Relaxed crystal structures

TcRu2 (P63/mmc), relaxed in r2SCAN:
{"group": "P6_3/mmc", "cell": {"a": 2.718, "c": 12.867}, "sites": [["Tc", "2c", "1/3", "2/3", 0.25], ["Ru", "4f", "1/3", "2/3", 0.5848]]}

TcOs2 (P63/mmc), relaxed in r2SCAN:
{"group": "P6_3/mmc", "cell": {"a": 2.738, "c": 12.989}, "sites": [["Tc", "2c", "1/3", "2/3", 0.25], ["Os", "4f", "1/3", "2/3", 0.5838]]}

TcNiIr (Cmcm), relaxed in r2SCAN:
{"group": "Cmcm", "cell": {"a": 2.674, "b": 13.693, "c": 4.272}, "sites": [["Tc", "4c", 0, 0.1169, 0.25], ["Ir", "4c", 0, 0.4413, 0.25], ["Ni", "4c", 0, 0.775, 0.25]]}

TcPt2 (I4/mmm), relaxed in r2SCAN:
{"group": "I4/mmm", "cell": {"a": 2.73, "c": 11.928}, "sites": [["Tc", "2a", 0, 0, 0], ["Pt", "4e", 0, 0, 0.3411]]}

TcIrPt (Cmcm), relaxed in PBEsol:
{"group": "Cmcm", "cell": {"a": 2.721, "b": 14.328, "c": 4.392}, "sites": [["Tc", "4c", 0, 0.1087, 0.25], ["Ir", "4c", 0, 0.4483, 0.25], ["Pt", "4c", 0, 0.7795, 0.25]]}

TcIr2 (I4/mmm), relaxed in r2SCAN:
{"group": "I4/mmm", "cell": {"a": 2.714, "c": 11.533}, "sites": [["Tc", "2a", 0, 0, 0], ["Ir", "4e", 0, 0, 0.3373]]}

TcRh2 (Cmcm), relaxed in PBEsol:
{"group": "Cmcm", "cell": {"a": 2.689, "b": 14.082, "c": 4.298}, "sites": [["Tc", "4c", 0, 0.1125, 0.25], ["Rh", "4c", 0, 0.4462, 0.25], ["Rh", "4c", 0, 0.7764, 0.25]]}

Tc2Ir3Pt (Amm2), relaxed in r2SCAN:
{"group": "Amm2", "cell": {"a": 4.381, "b": 2.732, "c": 14.316}, "sites": [["Tc", "2a", 0, 0, 0.1103], ["Ir", "2a", 0, 0, 0.4491], ["Pt", "2a", 0, 0, 0.7781], ["Tc", "2b", 0.5, 0, 0.8899], ["Ir", "2b", 0.5, 0, 0.555], ["Ir", "2b", 0.5, 0, 0.2236]]}

TcIr2 (Cmcm), relaxed in r2SCAN:
{"group": "Cmcm", "cell": {"a": 8.199, "b": 4.754, "c": 4.344}, "sites": [["Tc", "4c", 0, 0.3331, 0.25], ["Ir", "8g", 0.3334, 0.3329, 0.25]]}

TcIr2 (P2/m), relaxed in r2SCAN:
{"group": "P2/m", "cell": {"a": 4.753, "b": 2.723, "c": 6.752, "beta": 103.7}, "sites": [["Tc", "2m", 0.7847, 0, 0.3416], ["Ir", "2n", 0.2797, 0.5, 0.3372], ["Ir", "1a", 0, 0, 0], ["Ir", "1e", 0.5, 0.5, 0]]}
